Relaxed point defects in Pr3V2Al3O12 (Ia-3d)

Each is one defect in a periodic cell, named by the atoms that it adds and removes. Nearby atoms may have rearranged, and its site needn't be the most stable one. Unless it was free, the lattice is the bulk crystal's, which may come from another functional.

One Al vacancy (Al11O48Pr12V8, net moment 13 μB), relaxed in r2SCAN:
79
Lattice="-6.2422 6.2547 -6.2395 6.2488 6.2627 6.2409 0.0085 -0.0014 -12.4889" pbc="T T T"
Pr -4.662 6.255 -15.619
O -2.676 4.978 -14.998
O -2.485 8.975 -13.738
O -4.313 6.705 -13.141
O -0.693 4.62 -12.729
Pr -3.122 4.721 -12.48
V -0.033 6.21 -12.483
Al -3.107 7.841 -12.509
O -0.575 10.64 -12.062
O -1.878 6.761 -11.841
O -2.485 2.707 -11.264
Pr 0.009 3.13 -11.028
Al 0.013 9.388 -10.927
O -0.427 0.602 -10.581
O 0.444 5.658 -10.581
O -3.556 5.066 -9.997
O -1.239 8.799 -9.792
O 1.263 9.98 -9.793
V -3.103 3.13 -9.37
V 3.119 3.13 -9.374
Al -4.681 6.286 -9.357
Pr -1.563 6.259 -9.376
Al 1.555 6.266 -9.344
O 1.238 2.53 -8.961
O -1.221 3.732 -8.96
O -3.549 7.537 -8.752
O 2.689 5.058 -8.713
O 0.422 6.886 -8.113
O -0.399 11.892 -8.112
Al 0.008 3.13 -7.806
Pr 0.011 9.389 -7.804
O 2.519 8.959 -7.484
O -2.497 9.82 -7.48
O -1.916 5.811 -6.898
O 4.409 6.697 -6.86
O -0.594 1.9 -6.652
O 0.607 4.361 -6.652
Al -3.122 4.675 -6.265
Al 3.162 7.83 -6.252
V 0.003 0.015 -6.24
Pr 3.133 4.709 -6.236
V 0.009 6.246 -6.239
Pr -3.109 7.795 -6.236
O -0.595 8.144 -5.809
O 0.612 10.634 -5.808
O -4.351 5.754 -5.596
O 1.943 6.704 -5.612
O 2.529 2.699 -5.032
O -2.518 3.561 -5.027
Al 0.008 9.39 -4.683
Pr 0.005 3.131 -4.585
O 0.424 0.634 -4.347
O -0.416 5.627 -4.346
O 3.633 5.026 -3.768
O -2.678 7.45 -3.753
O 1.251 8.786 -3.556
O -1.237 9.993 -3.556
V -3.071 3.084 -3.124
V 3.08 3.178 -3.129
Al -1.553 6.23 -3.115
Pr 1.595 6.27 -3.129
Al 4.711 6.258 -3.103
O -1.482 2.425 -2.879
O 1.492 3.838 -2.883
O 3.577 7.465 -2.469
O -0.428 6.878 -1.884
O 0.442 11.902 -1.884
Pr 0.007 9.39 -1.561
O 2.507 9.804 -1.253
O 1.852 5.827 -0.614
O 0.705 1.642 -0.24
V 0.045 0.051 0.005
Al 3.099 4.693 -0.008
Pr 3.128 7.815 0.009
O 0.594 8.138 0.427
O 4.318 5.82 0.631
O 2.495 3.555 1.22
O 2.625 7.499 2.478
Pr 4.662 6.254 3.113
